Relaxed surfaces of Na2Si7As6 (C2/m)

Miller indices refer to the conventional cell with roughly a = 28.4 Å, b = 3.7 Å, c = 13.6 Å, beta = 99.1°. A slab's termination, or an adsorbate's site, needn't be the most stable one. Unless it was free, the lattice is the bulk crystal's, which may come from another functional.

A (100) slab (12 As, 4 Na and 14 Si atoms), relaxed in r2SCAN+rVV10:
30
Lattice="3.6532 0 0 0 13.4967 0 0 0 26.9895" pbc="T T F"
As 0 6.2 7.319
As 1.827 9.632 7.511
Si 1.827 7.325 8.208
Na 1.827 4.166 8.554
As 1.827 0.252 8.835
Si 0 10.185 8.911
Si 0 12.433 9.596
As 1.827 7.327 10.656
Si 1.827 1.603 10.809
As 0 3.061 10.87
Si 0 8.815 10.861
Si 0 12.378 11.972
Na 1.827 4.866 12.41
As 1.827 0.181 12.728
Si 0 10.178 12.799
Si 1.827 9.907 14.19
As 0 6.408 14.262
Na 0 1.723 14.579
Si 1.827 7.707 15.018
As 1.827 3.528 16.119
Si 1.827 11.271 16.129
Si 0 4.985 16.18
As 0 12.759 16.333
Si 1.827 7.653 17.394
Si 1.827 9.9 18.078
As 0 6.337 18.154
Na 0 2.423 18.435
Si 0 12.76 18.782
As 0 10.454 19.478
As 1.827 0.389 19.671

A (111) slab (48 As, 16 Na and 56 Si atoms), relaxed in r2SCAN+rVV10 with the first 44 atoms held:
120
Lattice="13.9824 0 0 -1.7454 14.0901 0 0 0 28.858" pbc="T T F"
Si 8.359 0.642 11.982
Na 5.962 4.814 12.034
As 1.676 12.134 12.103
Si -0.264 4.42 12.177
As 4.642 8.619 12.319
As 8.361 3.039 12.39
As 8.844 13.945 12.46
As 11.812 11.868 12.922
As 0.058 8.683 12.991
As 3.777 3.103 13.062
Si 8.684 7.302 13.205
Na 2.457 6.909 13.348
As 4.997 13.679 13.278
Si 0.06 11.08 13.4
Si 10.813 6.402 13.636
Si 8.607 9.649 13.583
As 0.609 0.99 13.752
Si 12.119 8.261 14.311
Si 10.776 10.225 14.277
Si 1.894 2.893 14.429
As 0.5 4.838 14.378
Si 5.57 8.238 14.429
Na 3.645 10.953 14.363
Na 3.819 0.178 14.495
Si 9.328 2.869 14.547
As 6.965 6.292 14.481
Si 10.671 0.906 14.581
As 6.855 10.141 15.106
Si 10.634 4.729 15.222
Si 12.84 1.482 15.275
Si 7.405 0.051 15.458
Na 5.008 4.222 15.51
As 0.722 11.542 15.58
Si 12.763 3.829 15.653
As 3.688 8.027 15.796
As 7.406 2.448 15.867
As 7.889 13.353 15.936
As 10.858 11.276 16.398
As 2.822 2.512 16.539
As -0.896 8.091 16.468
Si 7.729 6.71 16.681
Na 1.502 6.317 16.824
As 4.043 13.087 16.755
Si -0.895 10.489 16.876
As 2.53 6.112 7.263
Si 12.806 2.34 7.647
Si 2.959 3.967 7.913
Si 12.707 6.318 7.933
Na 3.174 9.297 7.924
Si 11.766 4.247 8.249
As 8.711 9.243 8.172
Na 6.132 11.983 8.325
Si 0.911 2.965 8.438
Si 0.788 5.39 8.695
As 6.288 9.095 8.681
As 3.133 12.163 8.668
As 11.798 0.514 8.817
As 9.486 3.891 8.781
Na 5.229 6.295 8.757
As -0.839 11.621 8.953
As 0.423 9.431 9.09
Si 9.732 1.575 9.153
As 4.625 3.489 9.467
As 7.838 0.437 9.713
Si 9.626 7.848 9.931
Si 1.38 11.488 9.928
Si 11.791 6.929 10.017
As 1.54 1.619 10.275
Si 9.561 10.137 10.288
Na 4.663 0.588 10.451
Si 11.769 10.784 10.785
Si -1.004 8.787 10.88
Si 2.823 3.502 10.988
As 1.481 5.511 10.983
As 7.865 6.809 11.047
Si 6.56 8.808 10.996
Si 11.618 1.471 11.069
Si 10.269 3.494 11.053
Na 4.551 11.47 11.271
Si 11.613 5.351 11.718
As 7.772 10.753 11.672
Si -0.192 2.09 11.8
Si 9.834 5.78 17.14
Si 7.657 9.041 17.058
As 13.675 0.378 17.186
Na 1.169 13.751 17.587
As -0.4 4.322 17.811
Si 11.178 7.637 17.805
Si 9.829 9.66 17.789
Si 0.904 2.323 17.862
As 5.983 5.62 17.875
Si 4.642 7.629 17.87
Si 8.469 2.344 17.978
Si 9.678 0.347 18.073
Na 2.801 10.542 18.407
Si 11.886 0.994 18.57
As 5.925 9.512 18.583
Si 9.656 4.202 18.841
Si 11.821 3.283 18.927
Si 4.339 13.733 18.93
As -0.373 10.694 19.145
As 2.84 7.642 19.391
Si 11.715 9.556 19.705
As 7.042 1.7 19.768
As 6.558 13.6 19.905
As 9.649 10.617 20.041
Na 2.235 4.836 20.101
As 11.961 7.24 20.077
As 1.177 2.036 20.177
Si 6.676 5.741 20.163
As 2.586 13.058 20.19
Si 6.554 8.166 20.42
Na -0.412 13.238 20.533
Si 9.681 6.884 20.609
As 12.736 1.888 20.686
Na 4.291 1.834 20.934
Si 8.74 4.813 20.925
Si 4.506 7.163 20.945
Si 8.641 8.791 21.211
As 4.935 5.019 21.595

A (510) slab (48 As, 16 Na and 56 Si atoms), relaxed in r2SCAN+rVV10 with the first 42 atoms held:
120
Lattice="13.4967 0 0 -2.3026 16.6238 0 0 0 26.9006" pbc="T T F"
Si 1.638 16.212 11.24
As -0.765 9.78 11.383
As 8.699 3.399 11.559
Si 10.236 13.592 11.704
Na 4.028 3.747 11.789
Si 9.906 7.041 11.768
Na 7.166 0.834 12.059
Si 12.153 7.613 12.144
Si -1.014 14.164 12.08
As 2.496 1.183 12.289
As 9.656 11.425 12.465
Si 7.254 4.994 12.608
As 1.544 5.159 12.717
Na 3.632 11.977 12.828
Si 7.346 12.007 12.848
As 3.093 15.19 12.754
Si 8.845 15.205 12.764
As 2.725 8.88 12.978
Si 12.191 2.367 13.067
As 0.306 12.542 13.199
Si -1.093 16.15 13.386
Si 9.985 3.048 13.515
As 8.585 6.656 13.701
Si 12.5 0.207 13.833
As 6.166 10.318 13.923
Si 0.047 3.993 14.136
As 5.798 4.009 14.147
Si 1.545 7.191 14.053
Na 5.26 7.221 14.073
As 7.348 14.039 14.184
Si 1.638 14.205 14.292
As -0.765 7.773 14.435
As 8.699 1.391 14.612
Na 4.028 1.74 14.841
Si 9.906 5.034 14.821
Si 10.236 11.585 14.756
Si -1.014 12.157 15.132
Na 4.863 15.451 15.112
Si 12.153 5.606 15.197
As 0.193 15.8 15.341
As 9.656 9.418 15.518
Si 7.254 2.987 15.661
As 8.754 8.46 6.779
Si 12.32 5.627 7.449
As 10.891 0.011 7.523
Si 10.128 6.62 7.746
As 6.47 8.105 7.712
As 6.759 15.012 7.701
As -0.732 11.357 7.843
Si 0.897 9.744 7.856
Si -0.042 7.629 8.237
Na 7.601 10.862 8.543
Si 3.213 1.099 8.597
As 8.541 5.134 8.607
Na 4.2 5.806 8.611
Na 8.181 1.141 8.698
Si 10.343 15.596 8.824
As 2.415 3.212 8.891
Si 9.959 8.626 8.886
Si 12.123 9.497 9.114
Si -0.897 16.289 9.086
As 2.495 10.55 9.396
As 9.688 13.405 9.416
As 5.255 0.402 9.475
Si 7.271 6.915 9.557
Si 12.166 4.608 9.738
As 1.616 7.018 9.79
Na 3.584 13.907 9.779
Si 7.414 14.158 9.778
Si 11.322 0.55 9.886
As 0.284 14.55 10.16
Si 1.26 1.742 10.313
Si 9.97 5.056 10.46
Si 12.513 2.427 10.668
As 8.514 8.607 10.719
As 6.202 12.372 10.774
Si 1.53 9.081 10.971
Na 5.3 9.153 11.037
Si 0.008 5.957 11.124
As 5.746 6.081 11.149
As 7.375 16.102 11.178
As 1.517 3.097 15.723
As 3.145 13.117 15.752
Si 8.884 13.241 15.777
Na 3.592 10.045 15.864
Si 7.362 10.117 15.93
As 2.689 6.826 16.127
Si 12.178 0.147 16.233
As 0.377 10.591 16.181
Si -1.079 14.142 16.441
Si 9.934 0.832 16.588
As 8.608 4.649 16.741
Si -0.127 2.024 17.014
Si 1.477 5.04 17.122
Na 5.307 5.292 17.121
As 7.275 12.18 17.111
Si 10.223 14.59 17.162
Si 1.62 12.283 17.344
As 5.939 2.172 17.426
As -0.797 5.793 17.484
As 6.396 8.648 17.505
Si 9.788 2.91 17.815
Si 10.265 9.701 17.787
Si -1.068 10.572 18.015
As 6.476 15.986 18.01
Si 12.045 3.602 18.076
Na 3.013 1.433 18.202
Si 7.981 1.476 18.303
Na 4.692 13.392 18.289
As 0.35 14.064 18.294
Na 1.29 8.336 18.358
Si 8.933 11.57 18.664
Si 7.994 9.455 19.045
As 9.623 7.841 19.057
As 2.132 4.186 19.2
As 2.421 11.093 19.189
Si -1.236 12.578 19.155
As 0.303 2.563 19.378
Si 10.068 13.571 19.452
As 0.137 10.738 20.121

A (31-1) slab (48 As, 16 Na and 56 Si atoms), relaxed in r2SCAN+rVV10 with the first 46 atoms held:
120
Lattice="13.9824 0 0 -3.6543 14.6599 0 0 0 28.1134" pbc="T T F"
Si -3.206 13.052 11.713
Si 11.588 7.533 11.81
Si 2.849 5.541 11.983
Si 10.283 5.576 12.098
As 4.376 0.169 12.235
Si 8.684 9.97 12.155
As 1.564 3.545 12.29
Na 5.962 7.224 12.305
As 7.697 2.087 12.537
Na 2.457 9.691 12.468
As 6.855 13.37 12.482
Si -0.264 6.945 12.617
Si -1.864 11.339 12.674
Si 5.57 11.374 12.789
Si 10.813 9.382 12.962
As 0.53 0.323 13.082
Si 11.625 3.864 13.059
Na 4.774 3.182 13.329
Si -0.188 4.7 13.397
As 8.361 5.831 13.46
As 6.965 9.686 13.757
Si -0.895 14.516 13.876
As 3.777 6.206 14.021
As 3.688 11.837 14.092
Si 8.359 3.527 14.237
As 0.5 8.357 14.356
As -0.896 12.212 14.653
Si 7.653 13.343 14.717
Na 6.345 0.201 14.784
As 10.589 3.06 15.032
Si 9.822 14.179 15.054
Si 10.634 8.661 15.151
Si 1.894 6.669 15.324
Si 9.328 6.704 15.439
Si 7.729 11.097 15.496
As 3.422 1.296 15.577
As 0.609 4.672 15.631
Na 5.008 8.352 15.646
Na 1.502 10.819 15.809
As 5.901 14.498 15.824
As 6.743 3.214 15.878
Si -1.219 8.073 15.958
Si -2.818 12.467 16.016
Si 4.616 12.501 16.13
Si 9.859 10.51 16.303
Si 10.671 4.991 16.4
As 5.291 9.731 7.429
As -0.008 11.502 7.547
As 2.35 6.46 7.552
Si 10.811 2.742 7.717
Si -1.386 6.383 8.163
Si 9.675 11.069 8.242
Na 4.429 12.515 8.178
As 12.061 0.893 8.447
As 2.244 2.534 8.39
Na 5.243 7.119 8.556
Si -2.163 11.872 8.647
Na 2.421 9.501 8.664
As 1.378 13.185 8.656
Si 3.04 4.669 8.789
As 9.544 1.165 8.929
Si 11.337 4.663 9.048
As 7.794 12.225 9.094
Si 0.715 5.913 9.197
Si 9.789 9.121 9.268
Si 6.413 10.255 9.333
Si -0.849 10.173 9.488
Si 11.883 8.136 9.561
Si 12.61 2.772 9.828
As -2.107 13.902 9.8
Na 4.567 1.956 9.994
Si 0.88 3.574 9.958
As 9.244 4.752 10.131
As 7.826 8.548 10.378
As 4.615 4.966 10.532
Si 0.074 13.295 10.591
As 4.613 10.766 10.758
Si 9.421 2.491 10.982
As 1.445 7.256 11.018
Si 8.599 12.21 11.337
As 0.112 11.056 11.444
Na 3.557 13.7 11.717
As 11.593 1.913 11.788
As 13.508 1.47 16.326
Na 3.908 4.343 16.396
As 7.353 6.986 16.669
Si -1.134 5.833 16.776
Si 1.698 0.892 17.131
As 6.02 10.786 17.095
As 2.852 7.277 17.355
Si 7.391 4.748 17.522
As 2.85 13.077 17.582
As -0.362 9.495 17.736
As -1.779 13.291 17.982
Na 6.552 1.427 18.12
Si 6.584 14.469 18.155
Si 12.491 0.611 18.285
As 9.572 4.141 18.313
Si 8.313 7.87 18.625
Si 9.564 9.907 18.553
Si 1.052 7.788 18.781
Si 11.658 8.922 18.846
Si 6.75 12.129 18.917
As -0.329 5.818 19.02
Si 10.11 13.38 19.065
As 1.575 2.218 19.184
Si 4.425 13.374 19.324
Na 5.044 8.541 19.449
As 6.086 4.858 19.457
Si 9.628 6.171 19.466
Na 2.222 10.924 19.558
As 8.875 0.849 19.723
As 13.04 2.49 19.667
Na 3.036 5.528 19.935
Si 11.772 6.974 19.871
Si 8.851 11.66 19.951
Si 0.308 0.64 20.396
As 7.472 6.541 20.567
As 5.114 11.583 20.562
As 2.173 8.312 20.685

A (51-2) slab (48 As, 16 Na and 56 Si atoms), relaxed in r2SCAN+rVV10 with the first 44 atoms held:
120
Lattice="15.3475 0 0 -6.3728 15.5254 0 0 0 26.4659" pbc="T T F"
As 6.838 8.388 11.413
Na 5.495 11.356 11.44
As 2.397 12.237 11.447
Si -0.007 4.665 11.452
As 3.934 4.66 11.517
As -1.542 12.101 11.454
Si 14.151 2.636 11.745
Si 0.041 8.584 11.846
Si -1.148 6.555 12.14
As 10.258 6.56 12.074
As 5.423 14.508 12.144
As -5.986 14.644 12.138
As 7.354 2.832 12.178
Na 2.324 15.389 12.151
As 11.965 2.862 12.632
Si 10.45 10.359 12.615
Si 0.489 11.969 12.749
Si 1.933 4.405 12.756
Na 4.412 7.375 12.773
Si 5.204 3.26 12.986
Si 0.027 1.205 13.2
As 8.419 11.459 13.159
As 4.034 1.196 13.307
Si -2.921 11.45 13.266
Si 7.249 9.395 13.48
Si 11.964 0.686 13.717
Na 8.041 5.28 13.693
Si 10.52 8.25 13.71
As 0.488 9.793 13.834
Si 2.002 2.296 13.851
Si -1.747 6.1 14.326
As 5.099 9.823 14.288
Na 3.756 12.791 14.315
As -3.281 13.536 14.328
As 0.658 13.672 14.322
As 2.195 6.095 14.392
Si 12.412 4.071 14.62
Si -1.698 10.019 14.721
As 8.519 7.995 14.949
As 10.056 0.418 15.019
As 13.995 0.554 15.012
Na 6.958 1.299 15.026
Si -2.887 7.99 15.014
As 5.615 4.267 15.053
As -1.628 7.449 6.476
As 2.421 8.056 7.167
Si 0.094 8.509 7.759
Si 6.287 0.919 8.011
As 3.527 10.093 7.975
Si 1.92 3.063 8.109
Na 8.264 4.437 8.117
Si 11.597 7.533 8.119
As 9.162 7.331 8.231
Si -0.907 6.104 8.297
Na 9.172 11.626 8.287
Si 9.205 14.701 8.278
As 5.626 3.217 8.59
As 0.041 10.698 8.605
As -4.094 13.725 8.628
As 8.659 1.381 8.672
Na 5.919 8.495 8.664
As 7.173 13.616 8.853
Si 0.497 1.354 8.974
As 12.286 5.475 9.07
Si 0.822 4.817 9.207
Si 1.539 7.053 9.161
Na 4.069 14.467 9.274
As 13.624 1.55 9.77
Si 3.604 2.979 9.802
Si 2.123 10.472 9.829
Na 10.883 2.843 9.94
Si -3.196 8.956 9.893
Si 6.937 1.945 10.137
As -0.587 15.356 10.171
Si -4.596 15.304 10.311
Si -1.221 10.021 10.44
As 10.159 10.053 10.352
Si 9.014 7.99 10.533
Si 7.329 14.908 10.826
Si 3.789 0.88 10.921
Si 12.247 6.882 10.969
As 2.195 8.361 10.99
As 10.258 4.295 15.476
Si 0.206 5.773 15.497
Si 8.664 11.775 15.545
Si -1.249 13.273 15.64
Si 3.439 4.665 15.933
Si 13.674 2.634 16.026
As 2.293 2.602 16.114
Si -4.672 12.877 16.155
Si 5.516 10.71 16.329
As 6.667 12.824 16.295
Na 1.57 9.812 16.526
Si 10.329 2.183 16.637
Si 0.302 3.699 16.573
Si 8.849 9.676 16.664
As -1.171 11.106 16.696
Na 2.011 13.713 17.192
Si 10.914 5.602 17.304
Si 11.631 7.838 17.259
As 0.167 7.18 17.396
Si -3.391 11.301 17.491
As -1.093 14.565 17.613
Na 6.534 4.16 17.802
As 3.794 11.274 17.793
As -5.173 14.456 17.838
As 12.412 1.957 17.861
As 6.827 9.438 17.876
Na 3.281 1.029 18.179
As 3.291 5.325 18.235
Si -1.988 6.551 18.169
Si -3.125 13.479 18.188
Si 0.855 5.122 18.347
Na 4.189 8.218 18.349
Si 10.533 9.592 18.357
As 8.926 2.562 18.491
Si 6.166 11.736 18.455
Si 12.359 4.146 18.707
As 10.032 4.599 19.299
As -1.266 5.207 19.99

A (31-1) slab (48 As, 16 Na and 56 Si atoms), relaxed in r2SCAN+rVV10 with the first 46 atoms held:
120
Lattice="13.9824 0 0 -3.6543 14.6599 0 0 0 28.5455" pbc="T T F"
Si -1.297 10.796 11.929
Si -0.485 5.278 12.026
Si 4.758 3.286 12.199
Si 12.192 3.321 12.314
Si 10.593 7.715 12.371
As 3.473 1.289 12.506
Na 7.871 4.969 12.521
As 2.631 12.573 12.451
Na 4.366 7.436 12.684
As 8.764 11.115 12.699
Si 1.644 4.69 12.833
As 5.952 14.491 12.753
Si 0.045 9.084 12.891
Si 7.479 9.119 13.005
Si -1.26 7.127 13.178
Si 13.534 1.608 13.275
As -1.216 12.728 13.298
Na 6.683 0.927 13.545
Si 1.721 2.445 13.613
As 10.27 3.576 13.676
As 8.874 7.431 13.973
Si 1.014 12.261 14.092
As 5.686 3.95 14.237
As 5.597 9.582 14.308
Si 10.268 1.271 14.453
As 2.409 6.102 14.572
As 1.013 9.957 14.87
Si 9.562 11.088 14.933
Na 4.6 12.605 15
As 12.498 0.805 15.248
Si -2.252 11.924 15.27
Si -1.44 6.405 15.367
Si 3.803 4.414 15.54
Si 11.237 4.448 15.655
Si 9.638 8.842 15.712
As 2.518 2.417 15.847
As 1.676 13.701 15.793
Na 6.917 6.097 15.862
Na 3.411 8.563 16.025
As 7.81 12.243 16.04
As 8.652 0.959 16.094
Si 0.69 5.818 16.174
Si -0.909 10.211 16.232
Si 6.525 10.246 16.346
Si 11.768 8.255 16.519
Si 12.58 2.736 16.617
As 7.376 7.281 7.61
As 4.348 3.995 7.719
As 2.668 7.674 7.76
Si 1.961 9.85 7.902
Na 5.533 9.573 8.24
As 9.749 13.842 8.365
Si 0.565 4.099 8.517
Si 11.628 8.855 8.538
Na 7.702 4.596 8.637
As 4.255 0.138 8.746
Si -0.217 9.721 8.733
As 3.293 11.476 8.895
Si 5.029 2.285 9.054
Na 4.978 6.5 9.218
As 7.638 13.587 9.184
As 9.733 10.033 9.296
Si 2.709 3.576 9.387
Si 11.713 6.853 9.435
Si 1.132 7.882 9.529
Si 8.359 8.014 9.51
Si -0.562 2.521 9.637
Si -0.194 5.913 9.793
As -0.291 11.686 10.013
Si 0.497 0.501 10.051
Si 2.782 1.235 10.179
Na 3.095 14.371 10.23
As 11.195 2.471 10.304
As 9.76 6.329 10.581
As 6.567 2.721 10.785
Si 1.909 11.14 10.773
As 6.562 8.471 10.969
Si 11.336 0.198 11.209
As 3.349 4.965 11.22
As 1.994 8.839 11.552
Si 10.51 9.955 11.554
Na 5.495 11.434 11.826
As 9.857 14.308 12.022
As -2.229 13.885 16.523
Na 5.787 2.098 16.72
Si 0.772 3.577 16.992
As 9.289 4.694 16.994
As 7.933 8.567 17.325
Si -0.053 13.334 17.336
As 4.721 5.061 17.576
Si 9.373 2.392 17.773
As 4.716 10.812 17.76
As 1.522 7.203 17.965
As 0.088 11.061 18.241
Na 4.533 13.821 18.316
Si 8.5 12.298 18.367
As 11.573 1.846 18.532
Si -3.197 13.031 18.495
Si 11.476 7.619 18.753
Si -2.137 11.011 18.908
Si 2.924 5.519 19.035
Si 10.15 5.65 19.017
Si -0.43 6.679 19.111
As 1.55 3.5 19.25
Si 8.574 9.956 19.159
Na 6.304 7.032 19.327
As -0.01 14.605 19.362
Si 6.253 11.248 19.492
As 7.99 2.057 19.651
Si 11.5 3.811 19.813
As 7.027 13.394 19.8
Na 3.581 8.936 19.909
Si -0.345 4.677 20.007
Si 10.718 9.434 20.029
As -2.121 14.35 20.18
Na 5.749 3.959 20.305
Si 9.321 3.682 20.644
As 8.615 5.858 20.786
As 6.935 9.537 20.826
As 3.907 6.251 20.936

A (40-1) slab (24 As, 8 Na and 28 Si atoms), relaxed in r2SCAN+rVV10 with the first 34 atoms held:
60
Lattice="3.6532 0 0 1.8266 28.3297 0 0 0 33.1851" pbc="T T F"
As 1.827 5.624 12.137
Si 3.653 9.156 12.605
Si 1.827 9.566 13.962
As 3.653 26.938 14.027
As 3.653 2.002 14.376
As 3.653 13.099 14.431
Na 1.827 4.287 14.828
Na 3.653 17.547 14.76
As 3.653 22.669 14.896
Si 1.827 11.699 14.995
Si 1.827 0.744 15.109
Si 1.827 26.15 15.321
As 3.653 6.538 15.704
Si 1.827 8.043 15.754
Si 1.827 23.856 15.825
Si 3.653 14.292 16.55
As 1.827 19.566 16.499
Si 3.653 20.997 16.636
As 1.827 15.723 16.686
Si 1.827 11.433 17.36
Si 1.827 27.247 17.431
As 1.827 0.421 17.481
Si 1.827 9.139 17.865
Si 3.653 6.215 18.076
Si 1.827 23.59 18.19
As 3.653 12.62 18.289
Na 3.653 2.673 18.358
Na 3.653 17.742 18.426
As 1.827 4.957 18.809
As 3.653 22.19 18.754
As 3.653 8.351 19.158
Si 1.827 25.723 19.223
Si 3.653 26.133 20.58
As 3.653 1.336 21.048
As 1.827 10.472 7.463
As 3.653 14.008 8.05
As 1.827 6.155 8.274
Si 1.827 12.643 8.537
Si 3.653 9.643 8.727
Si 3.653 7.337 9.213
As 3.653 3.043 9.747
Si 1.827 4.464 9.978
Si 3.653 10.687 10.848
As 1.827 12.156 10.935
Na 3.653 14.368 10.89
Si 3.653 7.023 11.582
Na 1.827 1.887 11.789
Na 3.653 5.073 21.396
Si 3.653 28.266 21.603
Na 3.653 20.921 22.295
As 1.827 23.133 22.251
Si 3.653 24.603 22.337
Si 3.653 2.495 23.207
As 1.827 3.916 23.438
Si 3.653 27.953 23.972
Si 3.653 25.646 24.458
Si 1.827 22.646 24.648
As 3.653 0.804 24.911
As 3.653 21.281 25.135
As 1.827 24.817 25.723

A (40-1) slab (36 As, 12 Na and 42 Si atoms), relaxed in r2SCAN+rVV10 with the first 40 atoms held:
90
Lattice="3.6532 0 0 1.8266 28.3297 0 0 0 39.8026" pbc="T T F"
As 3.653 6.538 15.704
Si 1.827 8.043 15.754
Si 1.827 23.856 15.825
Si 3.653 14.292 16.55
As 1.827 19.566 16.499
Si 3.653 20.997 16.636
As 1.827 15.723 16.686
Si 1.827 11.433 17.36
Si 1.827 27.247 17.431
As 1.827 0.421 17.481
Si 1.827 9.139 17.865
Si 3.653 6.215 18.076
Si 1.827 23.59 18.19
As 3.653 12.62 18.289
Na 3.653 2.673 18.358
Na 3.653 17.742 18.426
As 1.827 4.957 18.809
As 3.653 22.19 18.754
As 3.653 8.351 19.158
Si 1.827 25.723 19.223
As 3.653 15.175 20.645
Si 3.653 26.133 20.58
As 3.653 1.336 21.048
As 1.827 18.569 20.993
Na 3.653 5.784 21.377
Na 3.653 20.854 21.445
As 3.653 10.906 21.514
Si 3.653 28.266 21.613
Si 3.653 17.311 21.726
Si 1.827 14.387 21.938
As 1.827 23.105 22.322
Si 1.827 12.093 22.443
Si 3.653 24.609 22.372
As 1.827 7.803 23.116
Si 3.653 2.529 23.167
As 1.827 3.96 23.304
Si 3.653 9.234 23.253
Si 1.827 15.483 24.048
Si 3.653 28 23.977
As 3.653 16.988 24.099
As 1.827 10.543 7.499
As 1.827 6.19 8.224
As 3.653 14.075 8.235
Si 1.827 12.684 8.646
Si 3.653 9.679 8.741
Si 3.653 7.362 9.182
As 3.653 3.043 9.686
Si 1.827 4.472 9.901
Si 3.653 10.658 10.891
As 1.827 12.123 11.012
Na 3.653 14.333 11.142
Si 3.653 7.013 11.549
Na 1.827 1.96 11.789
As 1.827 5.602 12.065
Si 3.653 9.111 12.635
Si 1.827 9.561 13.972
As 3.653 26.918 14.026
As 3.653 2.015 14.417
As 3.653 13.136 14.417
Na 1.827 4.358 14.77
As 3.653 22.658 14.887
Si 1.827 11.714 14.982
Si 1.827 0.734 15.096
Na 3.653 17.58 15.133
Si 1.827 26.148 15.332
Si 3.653 25.708 24.47
Na 3.653 5.946 24.67
Si 1.827 22.792 24.706
Si 1.827 11.812 24.82
As 3.653 0.868 24.915
Na 1.827 19.168 25.033
As 3.653 10.39 25.386
As 3.653 21.511 25.385
Si 1.827 13.965 25.83
As 1.827 24.938 25.777
Si 3.653 14.415 27.167
As 1.827 17.925 27.737
Na 1.827 21.566 28.014
Si 3.653 16.514 28.254
Na 3.653 9.193 28.66
As 1.827 11.403 28.791
Si 3.653 12.869 28.911
Si 1.827 19.054 29.901
As 3.653 20.484 30.116
Si 3.653 16.164 30.621
Si 3.653 13.847 31.061
Si 1.827 10.843 31.157
As 3.653 9.451 31.568
As 1.827 17.336 31.578
As 1.827 12.983 32.304

A (31-2) slab (48 As, 16 Na and 56 Si atoms), relaxed in r2SCAN+rVV10 with the first 44 atoms held:
120
Lattice="15.3475 0 0 -4.6337 14.3804 0 0 0 27.2737" pbc="T T F"
Si 8.948 13.45 11.369
As -2.99 11.714 11.595
As 2.137 6.055 11.684
As 1.621 11.652 12.045
As 6.748 5.994 12.134
As 5.041 9.728 12.327
Si 10.157 4.257 12.36
Si 8.982 9.711 12.39
As -1.184 4.227 12.463
Si 10.171 11.757 12.508
Si -0.013 6.313 12.56
Si 12.063 7.481 12.564
Na 4.911 0.175 12.665
As 13.221 0.902 12.827
As 1.813 1.036 12.848
Si 6.746 3.645 12.763
Si 12.132 5.195 13.216
Na -0.805 10.388 13.175
Si 5.233 13.344 13.616
Na 2.823 8.151 13.657
As 4.839 3.122 13.984
As 8.778 3.257 14.006
Si -0.095 0.514 14.069
Na 1.74 3.984 14.167
Si 7.194 6.782 14.324
Si 5.302 11.058 14.268
Si 2.031 12.226 14.272
Si 8.383 8.828 14.442
As 3.202 14.312 14.369
As 12.325 8.81 14.505
Si 7.209 14.282 14.472
As 10.618 12.545 14.698
As 0.397 6.887 14.787
As -0.119 12.484 15.148
As 5.008 6.825 15.237
As 3.302 10.56 15.43
Si 8.417 5.089 15.463
Si 7.243 10.543 15.493
As 12.424 5.058 15.566
Si 8.432 12.589 15.611
Si -1.752 7.145 15.664
Si 10.324 8.313 15.667
Na 3.172 1.006 15.768
Si 5.007 4.476 15.866
As 10.918 2.894 7.222
As 8.778 1.818 7.679
Si 8.921 11.773 7.737
Na 6.009 3.511 7.912
As 0.234 6.272 7.901
As 6.834 12.865 8.049
As -1.279 10.768 8.19
Si -2.074 12.903 8.227
Si 10.55 5.031 8.358
As 3.892 5.351 8.438
Si 11.822 6.929 8.354
Si 10.935 12.684 8.421
Si 8.851 9.712 8.497
As 0.347 3.808 8.684
Si 5.654 10.917 8.679
As 3.402 10.925 8.937
As 6.76 8.864 9.027
As 8.348 5.177 9.079
Si 10.817 8.803 9.242
Si 11.779 3.346 9.436
Si 1.9 5.464 9.439
Si -3.27 10.811 9.407
As 3.398 0.225 9.525
Si -1.576 6.531 9.485
Si 8.501 2.822 9.745
Na 2.069 13.786 9.711
As 14.951 0.142 9.771
Na 1.131 9.052 9.8
Si 13.837 4.294 10.106
Na 4.614 7.216 10.465
Si 6.939 12.543 10.471
As 6.507 2.295 10.856
Na 3.504 3.259 10.872
Si -3.016 14.064 10.978
As 10.443 2.338 11.055
Si 7.03 10.199 11.075
Si 8.93 5.954 11.227
Si 3.76 11.398 11.205
Si 10.135 7.987 11.329
As 4.914 13.482 11.281
As -1.281 7.971 11.36
As 11.355 1.761 15.818
As -0.012 1.886 16.007
Si 10.379 6.032 16.34
Na -2.541 11.268 16.469
Si 3.232 14.013 16.72
As 0.814 14.324 16.864
As 7.041 4.003 17.05
Si 13.319 1.36 17.139
Na 1.241 8.81 17.096
Na 0.022 4.89 17.151
Si 9.93 0.735 17.405
As 3.252 4.039 17.397
Si 5.406 7.676 17.424
Si 3.337 11.781 17.502
Si 6.751 9.635 17.617
As 10.692 9.485 17.667
As 8.846 13.394 17.793
As -1.37 7.576 17.906
Si 5.504 11.464 18.262
Si 0.099 12.603 18.266
Na 0.977 0.655 18.543
Si 6.559 5.818 18.466
Si 6.606 13.416 18.45
Si 4.216 5.706 18.662
As 10.608 5.825 18.73
Si 8.57 6.944 18.794
As 3.528 7.859 18.843
Si 8.663 9.199 18.888
As 1.696 11.156 19.028
As -1.986 12.684 19.007
Si 11.906 7.904 19.053
As 12.959 2.217 19.275
As 10.799 1.205 19.592
Na 10.72 11.583 19.595
Na -1.103 9.922 19.675
